Relaxed surfaces of CsY3Bi2Se2 (R-3m)

Miller indices refer to the conventional cell with roughly a = 4.4 Å, c = 46.3 Å. A slab's termination, or an adsorbate's site, needn't be the most stable one. Unless it was free, the lattice is the bulk crystal's, which may come from another functional.

A (01-18) slab (8 Bi, 4 Cs, 8 Se and 12 Y atoms), relaxed in r2SCAN+rVV10:
32
Lattice="4.3449 0 0 0 18.5489 0 0 0 26.5543" pbc="T T F"
Cs 2.172 8.389 8.236
Bi 0 1.367 8.321
Se 0 5.433 8.299
Bi 0 15.444 8.356
Y 2.172 17.726 8.625
Y 2.172 3.646 8.657
Se 0 11.307 8.868
Y 2.172 13.233 8.87
Se 2.172 3.451 11.446
Y 0 1.555 11.592
Y 0 15.613 11.578
Cs 0 6.345 11.682
Y 0 11.06 11.737
Bi 2.172 17.841 11.671
Bi 2.172 13.373 11.867
Se 2.172 9.192 12.016
Se 0 1.445 14.539
Bi 0 15.812 14.687
Y 2.172 18.125 14.817
Cs 2.172 4.291 14.873
Bi 0 11.344 14.883
Y 2.172 9.081 14.962
Y 2.172 13.572 14.976
Se 0 7.185 15.108
Y 0 15.952 17.684
Se 2.172 17.878 17.686
Y 0 6.99 17.897
Y 0 11.459 17.929
Bi 2.172 9.269 18.233
Bi 2.172 13.741 18.198
Cs 0 2.247 18.318
Se 2.172 5.203 18.256

A (0001) slab (4 Bi, 2 Cs, 4 Se and 6 Y atoms), relaxed in r2SCAN+rVV10:
16
Lattice="4.3449 0 0 0 7.5256 0 0 0 31.9806" pbc="T T F"
Cs 0 7.52 8.451
Se 2.172 1.249 10.757
Se 0 5.028 10.767
Y 0 2.54 12.188
Y 2.172 6.247 12.221
Bi 0 0.011 14.125
Bi 2.172 3.754 14.129
Y 2.172 1.254 15.99
Y 0 5.017 15.99
Bi 0 2.498 17.856
Bi 2.172 6.28 17.852
Y 2.172 3.787 19.759
Y 0 7.494 19.793
Se 2.172 1.26 21.224
Se 0 5.006 21.214
Cs 0 2.514 23.53

A (0 1 -1 11) slab (16 Bi, 8 Cs, 16 Se and 24 Y atoms), relaxed in r2SCAN+rVV10:
64
Lattice="8.6898 0 0 2.1725 20.8263 0 0 0 27.6546" pbc="T T F"
Cs 8.689 0.548 7.947
Se 2.16 2.981 8.946
Se 6.53 2.98 8.951
Bi 2.181 7.098 9.131
Bi 6.51 7.099 9.11
Y 4.346 4.822 9.245
Y 8.69 4.864 9.282
Y 4.346 9.277 9.782
Y 8.689 9.27 9.779
Bi 2.171 11.47 9.825
Bi 6.519 11.466 9.853
Se 6.517 15.444 10.336
Se 2.173 15.465 10.335
Y 4.342 13.632 10.516
Y 8.694 13.634 10.517
Cs 4.389 18.293 10.774
Cs 8.646 18.293 10.775
Se 8.69 0.278 11.619
Se 4.346 0.286 11.706
Y 2.189 2.189 11.701
Y 6.501 2.19 11.704
Bi 4.343 4.459 12.225
Bi 8.691 4.45 12.248
Y 2.171 6.715 12.335
Y 6.519 6.712 12.324
Bi 4.35 8.895 12.804
Bi 8.685 8.896 12.802
Y 2.173 11.134 13.107
Y 6.517 11.142 13.121
Se 4.344 13.036 13.268
Se 8.691 13.036 13.269
Cs 2.173 15.846 13.823
Cs 6.517 15.835 13.832
Se 4.346 18.645 14.386
Se 8.689 18.645 14.385
Y 2.173 20.54 14.534
Y 6.517 20.547 14.548
Bi 2.167 1.96 14.85
Bi 6.523 1.959 14.853
Y 4.346 4.14 15.319
Y 8.689 4.143 15.331
Bi 2.175 6.396 15.43
Bi 6.516 6.405 15.407
Se 2.172 10.569 15.949
Y 4.328 8.667 15.954
Y 8.706 8.665 15.951
Se 6.517 10.577 16.035
Cs 4.301 13.389 16.88
Cs 8.734 13.389 16.88
Y 4.348 18.049 17.139
Y 8.686 18.047 17.138
Se 2.173 16.237 17.319
Se 6.517 16.217 17.32
Bi 2.17 20.215 17.802
Bi 6.519 20.211 17.829
Y 2.171 1.578 17.872
Y 6.518 1.585 17.876
Y 2.171 6.033 18.409
Y 6.517 5.991 18.373
Bi 4.336 3.757 18.523
Bi 8.697 3.756 18.545
Se 4.357 7.874 18.709
Se 8.678 7.875 18.703
Cs 6.518 10.307 19.708

A (01-15) slab (12 Bi, 6 Cs, 12 Se and 18 Y atoms), relaxed in r2SCAN+rVV10:
48
Lattice="8.6898 0 0 2.1725 16.8139 0 0 0 26.8538" pbc="T T F"
Cs 2.176 16.246 7.464
Se 4.314 13.761 8.48
Se 8.72 13.753 8.468
Y 2.172 12.122 9.222
Y 6.517 12.177 9.182
Bi 4.357 9.843 9.287
Bi 8.677 9.848 9.316
Y 6.517 7.74 9.927
Y 2.172 7.754 9.923
Bi 4.342 5.504 10.229
Bi 8.693 5.497 10.22
Y 2.177 3.442 11.108
Y 6.512 3.445 11.108
Se 8.69 1.566 11.449
Se 4.345 1.602 11.524
Cs 4.389 15.507 11.532
Cs 8.645 15.505 11.521
Se 2.172 12.548 12.002
Se 6.517 12.543 11.975
Y 4.346 10.712 12.443
Y 8.689 10.727 12.462
Bi 2.168 8.455 12.851
Bi 6.522 8.455 12.852
Y 4.345 6.302 13.427
Y 8.69 6.302 13.427
Bi 2.168 4.149 14.002
Bi 6.522 4.148 14.003
Y 4.344 1.891 14.411
Y 8.691 1.877 14.392
Se 2.173 0.06 14.879
Se 6.518 0.055 14.852
Se 4.345 11.002 15.33
Cs 2.217 13.912 15.333
Cs 6.474 13.91 15.322
Se 8.69 11.038 15.405
Y 2.177 9.159 15.746
Y 6.513 9.161 15.745
Bi 4.348 7.1 16.625
Bi 8.687 7.107 16.633
Y 6.518 4.85 16.931
Y 2.172 4.864 16.927
Bi 8.702 2.756 17.538
Y 6.517 0.481 17.631
Bi 4.333 2.761 17.567
Y 2.173 0.427 17.672
Se 2.142 15.664 18.386
Se 6.548 15.656 18.373
Cs 8.687 13.172 19.39

A (01-12) slab (6 Bi, 3 Cs, 6 Se and 9 Y atoms), relaxed in r2SCAN+rVV10 with the first 10 atoms held:
24
Lattice="4.3449 0 0 0 15.801 0 0 0 29.5824" pbc="T T F"
Y 0 10.216 12.911
Y 2.172 2.598 12.956
Bi 2.172 8.143 13.848
Se 0 0.953 13.962
Y 0 6.108 14.791
Cs 2.172 14.009 14.791
Se 0 11.264 15.62
Bi 2.172 4.074 15.734
Y 2.172 9.619 16.626
Y 0 2.001 16.671
Se 0 12.157 8.378
Y 2.172 10.803 9.366
Bi 0 8.585 10.094
Cs 0 14.534 10.704
Y 2.172 6.714 11.148
Bi 0 4.505 11.807
Se 2.172 11.898 11.997
Se 2.172 0.319 17.586
Bi 0 7.712 17.775
Y 2.172 5.502 18.435
Cs 0 13.484 18.878
Bi 0 3.632 19.489
Y 2.172 1.414 20.217
Se 0 0.06 21.205
